Relaxed structures from a DFT study of the aqueous cleavage of the Ga-Sb bond of GaCl2(H2O)-SbH2 (a cluster model of GaSb) by HCl; 3 further explicit waters, its parts already together

They can include metastable forms and fragments. Learned potentials proposed many of the starting structures.

The reactants' complex (3 Cl, 1 Ga, 11 H, 4 O and 1 Sb atoms, singlet), relaxed in B3LYP-D4 in a continuum of water:
20
pbc="F F F"
O 0.709 -0.74 -1.349
Ga -0.875 -1.69 -0.57
Cl -2.467 -0.066 -0.751
Cl -1.329 -3.123 -2.242
Sb -0.318 -2.482 1.868
Cl 2.893 -0.258 0.725
O 0.315 1.89 -1.857
O 0.962 1.998 0.693
O -1.145 1.275 1.912
H 1.46 -0.659 -0.69
H 0.535 0.189 -1.661
H 0.755 -3.679 1.26
H -1.636 -3.588 1.823
H 1.647 1.246 0.761
H 0.901 2.352 -2.48
H -0.588 2.168 -2.084
H 0.113 1.702 1.217
H 0.703 2.052 -0.282
H -0.938 0.528 2.501
H -1.698 0.884 1.205

The products' complex (3 Cl, 1 Ga, 11 H, 4 O and 1 Sb atoms, singlet), relaxed in B3LYP-D4 in a continuum of water:
20
pbc="F F F"
O 1.251 -1.399 1.327
Ga 2.085 1.05 -1.595
Cl 0.713 2.088 -2.966
Cl 3.954 0.452 -2.596
Sb -1.242 1.714 1.091
Cl 2.505 2.212 0.229
O -1.361 -0.903 -1.498
O 1.221 -0.586 -1.1
O -1.389 -2.013 1.102
H 1.338 -0.632 1.915
H 0.289 -1.644 1.371
H -2.645 1.38 2.033
H -1.119 3.292 1.768
H 0.244 -0.671 -1.329
H 1.305 -0.889 -0.12
H -1.827 -0.05 -1.5
H -0.222 1.069 2.313
H -1.5 -1.657 0.193
H -1.943 -1.444 1.659
H -1.658 -1.369 -2.297

An intermediate (3 Cl, 1 Ga, 11 H, 4 O and 1 Sb atoms, singlet), relaxed in B3LYP-D4 in a continuum of water:
20
pbc="F F F"
O 2.747 0.868 -0.321
Ga -1.42 0.294 -1.693
Cl -0.037 2.094 -1.393
Cl 0.023 -1.462 -1.977
Sb -3.141 0.6 -3.665
Cl -2.296 -0.068 0.392
O 0.681 -2.367 1.063
O 1.792 -0.178 1.826
O -0.19 1.359 2.386
H 3.118 0.2 -0.919
H 2.209 0.223 0.978
H -4.039 -0.76 -3.114
H -4.085 1.66 -2.694
H -0.912 1.019 1.818
H 1.291 -3.121 1.023
H 0.429 -2.192 0.132
H 1.015 0.438 2.093
H 1.377 -1.074 1.551
H 1.951 1.209 -0.78
H -0.514 1.258 3.296

An intermediate (3 Cl, 1 Ga, 11 H, 4 O and 1 Sb atoms, singlet), relaxed in B3LYP-D4 in a continuum of water:
20
pbc="F F F"
O -2.294 1.365 -0.994
Ga 2.239 -1.996 -0.532
Cl 2.388 -0.944 -2.492
Cl 3.082 -4.036 -0.744
Sb -0.298 -2.128 0.236
Cl 3.428 -0.883 0.991
O 0.406 1.61 -1.506
O 0.907 1.407 1.182
O -1.765 1.114 1.702
H -1.349 -1.128 -0.597
H -2.205 1.312 -0.01
H -0.553 -1.762 1.851
H -0.964 -3.659 0.059
H -0.781 1.187 1.625
H -2.765 2.195 -1.162
H -0.571 1.483 -1.436
H 1.561 0.702 1.322
H 0.817 1.477 0.198
H -2.034 1.876 2.236
H 0.752 0.807 -1.929

An intermediate (3 Cl, 1 Ga, 11 H, 4 O and 1 Sb atoms, singlet), relaxed in B3LYP-D4 in a continuum of water:
20
pbc="F F F"
O 0.827 -0.335 -1.554
Ga -0.568 -1.635 -1.357
Cl -2.1 -1.129 -2.854
Cl 0.406 -3.568 -1.805
Sb -1.456 -1.641 1.135
Cl -1.843 1.788 0.639
O -0.065 2.066 -1.849
O 2.293 -0.219 0.541
O 0.974 1.646 1.977
H -0.607 2.167 -2.648
H 1.454 -0.288 -0.741
H -0.569 -0.781 2.263
H -1.412 -3.212 1.743
H -0.71 2.073 -1.093
H 0.493 0.616 -1.724
H -3.054 -1.201 1.364
H 1.851 0.47 1.108
H 3.188 0.114 0.373
H 0.066 1.705 1.588
H 0.831 1.363 2.894
